Relaxed structures: amorphous Co57P16Nb15B12

A learned potential made each cell by melting and quenching, and DFT then relaxed it at 0 K.

A cell of the glass, with its volume free (12 B, 57 Co, 15 Nb and 16 P atoms), relaxed in r2SCAN:
100
Lattice="10.4017 0 0 0 10.4017 0 0 0 10.4017" pbc="T T T"
Co 1.908 3.465 0.244
B 2.122 5.465 0.234
Co 7.544 5.643 0.158
Nb 4.285 10.296 0.565
Nb 10.201 4.967 0.698
Co 6.086 8.245 0.681
Co 6.556 1.014 0.84
Co 6.306 3.326 0.806
Co 8.63 2.358 1.002
Co 2.059 9.114 1.094
Co 0.103 0.789 1.238
B 0.38 2.705 1.173
Co 8.382 9.481 1.296
P 5.945 6.234 1.449
Co 0.065 7.807 1.372
Nb 3.919 4.539 1.467
B 4.906 2.056 1.616
Nb 2.563 1.619 1.992
Co 2.121 6.495 2.02
Co 8.695 6.365 2.2
P 6.347 9.775 2.346
Co 7.613 4.276 2.5
Co 1.394 3.81 2.64
Nb 4.183 8.284 2.665
B 9.084 8.252 2.802
Co 0.129 9.65 2.795
Co 9.638 2.782 2.91
B 1.621 8.266 2.909
Co 7.081 7.817 2.96
Co 4.629 0.647 3.154
Co 4.984 3.17 3.247
P 10.097 5.017 3.331
Nb 7.085 1.719 3.364
Co 5.738 5.757 3.541
Co 2.377 9.914 3.587
P 3.588 6.067 3.706
Co 0.115 7.088 3.706
Co 8.351 9.947 3.731
Co 0.863 1.655 4.038
P 2.931 3.018 4.164
B 8.415 3.496 4.308
Co 1.848 5.137 4.578
Co 6.081 9.574 4.608
P 6.42 4.005 4.734
Co 8.276 5.689 4.683
Co 2.231 7.544 4.824
Co 9.049 1.492 4.953
Co 10.234 3.758 5.148
P 6.782 7.419 5.074
Co 4.272 4.469 5.186
Co 4.612 7.455 5.164
P 3.957 9.639 5.153
Nb 0.189 9.82 5.2
Co 2.689 1.098 5.361
Nb 5.138 1.734 5.569
P 9.666 7.43 5.589
B 7.306 0.652 5.664
Co 8.128 8.978 5.869
Co 6.056 5.753 6.387
Co 0.584 5.901 6.538
Co 2.212 9.291 6.543
Co 0.37 1.716 6.567
Nb 8.003 3.255 6.58
Nb 2.181 3.44 6.619
Co 3.283 5.774 6.752
Co 6.14 9.937 7.083
B 10.294 3.783 7.167
Co 8.34 6.625 7.201
B 6.738 1.487 7.306
Co 8.637 0.558 7.385
Co 4.221 7.894 7.446
P 2.066 7.407 7.637
Co 10.295 8.273 7.61
Nb 3.232 0.924 7.838
Nb 5.096 3.509 7.814
P 7.946 8.713 7.918
P 0.753 10.363 7.867
B 4.708 6.021 8.13
P 6.977 5.141 8.302
P 10.113 6.206 8.556
Co 8.951 4.437 8.66
Co 1.025 4.555 8.681
Co 6.264 7.31 8.657
Co 5.486 1.165 8.788
P 4.916 9.312 8.848
B 2.54 2.843 8.894
Co 7.638 2.191 9.098
Nb 10.381 2.261 9.062
Co 3.244 4.793 9.057
Co 2.575 9.138 9.101
Co 7.02 9.762 9.509
Co 1.215 7.139 9.821
Co 5.392 5.111 9.854
Co 0.21 9.616 9.921
Nb 8.724 7.647 10.007
Co 1.986 0.962 10.062
P 8.729 0.57 10.164
Co 4.119 2.5 10.182
Nb 3.806 7.197 10.225
B 8.144 3.801 10.319

A cell of the glass, with its volume free (12 B, 57 Co, 15 Nb and 16 P atoms), relaxed in r2SCAN:
100
Lattice="10.3887 0 0 0 10.3887 0 0 0 10.3887" pbc="T T T"
Co 2.069 2.619 0.017
P 2.973 4.559 0.026
Co 6.378 3.333 0.182
Co 10.214 5.974 0.315
Co 2.334 6.627 0.274
Nb 7.978 1.172 0.625
Co 9.008 3.891 0.633
Co 7.364 5.695 0.602
Co 2.808 9.012 0.68
Co 5.034 7.497 0.838
P 0.06 2.285 0.881
B 8.725 7.215 0.991
Co 8.661 9.254 1.364
B 6.605 9.54 1.366
P 3.369 0.594 1.468
Nb 4.098 3.014 1.666
Co 5.73 1.141 1.814
Co 3.711 5.494 1.919
Nb 0.556 7.9 2.049
Nb 1.024 4.511 2.107
P 5.868 5.638 2.096
Co 1.695 1.791 2.243
Co 7.062 7.662 2.176
P 3.125 7.622 2.264
Co 8.934 5.803 2.502
Co 4.809 9.385 2.466
Nb 7.341 3.617 2.628
Nb 9.965 0.304 2.714
Co 9.634 2.698 2.845
Co 2.138 9.833 2.878
Co 7.23 10.057 3.227
Co 4.874 7.083 3.478
Co 8.966 8.221 3.65
Co 3.575 1.282 3.796
P 2.978 4.509 3.782
Co 5.087 4.529 3.801
B 6.101 8.58 3.844
P 5.581 2.269 3.853
B 1.409 1.036 4.1
P 10.187 6.48 4.142
Co 1.553 3.006 4.338
Co 2.589 7.872 4.324
Nb 7.16 6.344 4.459
Co 7.59 1.666 4.741
Co 0.643 9.582 4.747
Nb 9.247 4.082 4.752
Co 1.518 5.518 4.914
P 8.85 10.087 4.879
P 3.081 9.872 5.026
Co 5.336 10.328 5.075
Co 10.048 1.561 5.228
B 5.389 8.019 5.309
Co 7.297 8.778 5.442
Co 6.632 3.849 5.51
Nb 4.037 6.05 5.729
Nb 3.877 2.897 5.904
Co 1.999 1.073 6.04
Co 9.968 6.084 6.323
Nb 1.384 8.023 6.416
P 6.229 1.725 6.525
Co 3.95 8.619 6.614
Nb 0.751 3.503 6.695
P 7.917 5.239 6.705
Co 6.24 6.885 6.732
Co 8.441 0.327 6.911
Co 8.47 2.791 7.01
P 1.709 5.651 7.114
Co 4.242 0.804 7.396
P 0.084 1.228 7.426
Nb 8.638 7.749 7.487
Nb 6.258 9.517 7.5
Co 5.946 3.849 7.811
Co 3.473 4.442 7.799
B 1.991 0.241 7.916
Co 0.063 9.56 7.923
B 5.023 5.794 7.977
Co 2.287 2.246 8.152
Co 3.19 6.795 8.168
Co 9.319 4.938 8.47
Co 0.616 6.928 8.593
B 4.179 9.364 8.576
Co 6.637 1.54 8.675
Co 7.018 5.805 8.703
Co 2.272 8.897 8.687
Co 5.335 7.654 8.8
Co 10.173 2.614 9.094
P 8.036 3.244 9.148
Co 1.231 4.567 9.124
P 8.395 9.955 9.083
Co 4.347 2.777 9.185
Co 3.336 0.598 9.626
B 8.662 6.608 9.584
B 3.734 7.991 9.732
Co 9.658 8.332 9.917
Co 4.976 5.277 9.961
Co 7.233 8.123 10.017
Co 5.539 9.938 10.115
B 1.163 8.157 10.159
Nb 0.804 0.106 10.276
B 5.396 1.528 10.307

A cell of the glass, with its volume free (12 B, 57 Co, 15 Nb and 16 P atoms), relaxed in r2SCAN:
100
Lattice="10.4103 0 0 0 10.4103 0 0 0 10.4103" pbc="T T T"
Co 5.768 6.902 0.031
Co 1.077 8.589 0.098
Co 9.721 1.735 0.37
Co 8.158 7.151 0.358
Co 9.173 9.692 0.646
Co 7.275 0.824 0.676
Co 4.325 3.234 0.75
B 5.423 1.512 0.784
P 2.074 6.654 0.807
P 0.981 0.264 0.917
B 9.855 7.872 0.862
Co 5.168 9.794 1.19
B 6.756 8.224 1.279
P 8.969 5.399 1.448
Co 4.098 5.663 1.664
B 4.945 7.749 1.743
Nb 7.865 3.073 1.867
P 2.572 3.8 1.886
Nb 3.35 1.272 2.001
Co 0.275 4.154 2.013
Nb 2.723 8.824 2.06
B 7.574 9.764 2.054
Co 0.557 7.034 2.316
Nb 6.608 6.005 2.359
Co 8.795 0.878 2.584
Co 0.677 1.768 2.557
Co 8.629 7.908 2.574
Co 0.17 9.558 2.808
Co 6.243 0.902 2.859
Co 5.397 3.663 2.852
Co 6.316 8.616 3.116
Nb 2.404 5.726 3.547
Co 4.384 7.207 3.617
Co 2.611 2.835 3.943
B 4.883 5.274 3.914
Nb 8.986 5.412 3.975
Nb 4.367 9.808 4.037
Co 1.876 0.349 4.07
P 4.759 1.903 4.093
B 10.11 0.746 4.227
Co 9.409 2.66 4.216
P 0.705 3.932 4.233
B 7.372 7.289 4.236
P 10.083 7.809 4.227
Co 1.871 8.24 4.253
Nb 8.099 9.705 4.51
Nb 7.055 2.783 4.893
Co 6.624 5.488 5.076
Co 4.571 3.712 5.262
Co 6.045 0.479 5.435
P 3.595 7.978 5.549
Co 5.912 8.159 5.53
Co 0.182 9.639 5.575
Co 3.482 1.325 5.697
Co 2.122 4.568 5.722
Co 4.332 5.992 5.795
Co 0.66 6.685 5.783
Nb 0.956 1.98 5.973
B 8.08 4.507 6.222
Co 10.182 4.506 6.249
Co 8.816 1.014 6.268
B 9.074 2.952 6.263
Nb 8.518 7.052 6.361
B 2.117 10.385 6.385
Co 1.919 8.447 6.831
P 3.175 3.156 6.894
Co 4.205 9.708 6.852
P 2.548 6.24 6.957
P 6.022 6.561 7.032
P 9.075 9.374 7.168
Co 6.842 9.627 7.233
Co 5.853 4.353 7.318
Nb 5.403 1.736 7.417
Co 7.63 2.835 7.531
P 0 6.208 7.974
Co 2.824 1.285 8.084
Co 10.131 2.551 8.182
Co 1.492 4.291 8.156
Co 8.75 4.854 8.199
Co 5.35 8.216 8.377
Co 4.276 6.046 8.512
Nb 0.623 10.391 8.486
P 3.013 8.973 8.594
Co 7.412 6.779 8.661
Nb 8.154 0.716 8.813
Co 4.006 3.495 8.788
Co 1.891 6.907 8.863
Co 9.539 8.116 8.985
Co 5.299 0.133 9.326
Co 6.214 2.667 9.692
P 8.413 3.119 9.671
B 4.048 1.706 9.839
Co 7.034 8.991 9.789
P 5.236 4.823 10.105
Nb 1.7 2.5 10.176
Co 2.586 4.873 10.208
Co 7.423 4.946 10.241
Co 2.92 10.358 10.239
Co 0.032 6.151 10.342
Co 3.678 7.924 10.349

A cell of the glass, with its volume free (12 B, 57 Co, 15 Nb and 16 P atoms), relaxed in r2SCAN:
100
Lattice="10.3998 0 0 0 10.3998 0 0 0 10.3998" pbc="T T T"
Co 0.671 0.883 0.002
P 4.905 10.328 0.04
P 9.558 8.936 0.055
Co 7.485 6.643 0.185
B 1.805 2.555 0.365
P 1.634 7.399 0.596
Co 9.908 6.92 0.894
Co 5.75 8.345 1.037
Co 3.299 8.819 0.985
P 6.829 4.833 1.144
Nb 1.458 4.911 1.196
P 4.993 2.405 1.4
Co 9.046 0.303 1.455
Co 9.083 4.656 1.476
Nb 2.994 0.855 1.609
Nb 7.664 2.465 1.558
Co 4.185 6.505 1.555
Co 0.718 9.073 1.56
Co 0.481 2.54 1.983
Nb 8.206 8.337 2.175
B 0.726 0.507 2.265
Co 2.938 3.175 2.341
Co 4.946 4.404 2.283
Nb 6.093 0.12 2.353
Co 6.326 6.556 2.501
Co 2.339 7.149 2.693
B 3.06 5.165 2.948
Co 4.562 8.568 3.098
Co 10.319 6.034 3.249
P 9.401 1.531 3.298
P 8.218 6.26 3.542
Co 2.257 9.58 3.467
Co 4.951 2.023 3.617
P 0.608 8.005 3.725
Co 10.097 9.911 3.697
B 3.972 0.201 3.925
Co 9.415 3.647 3.937
Co 1.469 4.236 3.855
Nb 6.755 4.241 3.902
Co 4.439 6.262 3.928
Nb 1.628 1.654 4.195
Co 7.429 1.849 4.196
Co 7.816 9.898 4.263
Nb 3.923 3.864 4.899
Co 1.889 6.578 4.976
Nb 6.419 7.602 5.008
Co 9.069 7.944 4.986
Co 5.682 10.398 5.117
Co 3.72 8.359 5.32
B 2.851 10.256 5.302
P 0.175 5.065 5.426
Co 9.659 1.235 5.469
Co 8.458 5.608 5.541
Co 3.851 1.447 5.777
B 7.573 0.797 5.977
Co 6.004 2.482 6.01
P 4.001 6.157 6.009
Nb 0.922 9.196 5.98
B 9.065 9.881 5.962
Co 0.59 3.088 6.121
Co 6.048 5.223 6.1
Nb 8.415 3.308 6.41
B 2.568 2.811 6.477
Co 1.653 1.085 6.728
Co 2.181 4.786 6.733
Co 10.344 6.661 6.849
B 8.143 7.133 6.814
Co 7.409 9.306 6.84
P 5.137 8.833 6.931
B 9.347 8.515 7.02
Co 3.137 9.828 7.328
Nb 2.55 7.355 7.56
Co 7.621 1.26 7.921
Co 4.063 2.801 7.857
Co 6.407 7.306 7.863
Nb 5.307 0.711 7.955
Co 10.081 1.895 8.046
P 6.418 3.3 8.031
Co 10.262 4.436 8.03
Co 7.79 5.385 7.971
B 0.366 8.166 8.108
Nb 4.699 5.176 8.205
B 1.309 0.417 8.493
Co 1.757 2.765 8.538
Co 9.788 9.917 8.516
Co 8.878 7.569 8.762
P 2.242 4.882 8.91
Co 4.486 8.67 9.078
Co 0.812 6.489 9.212
Co 8.196 3.328 9.313
Co 1.765 9.046 9.347
Co 3.079 0.951 9.401
P 9.24 5.485 9.735
Nb 7.213 9.491 9.69
P 8.774 1.275 9.843
P 5.496 6.914 9.813
Co 3.3 6.51 9.905
Co 5.858 3.517 10.148
Co 10.333 3.267 10.176
Co 3.435 3.568 10.285
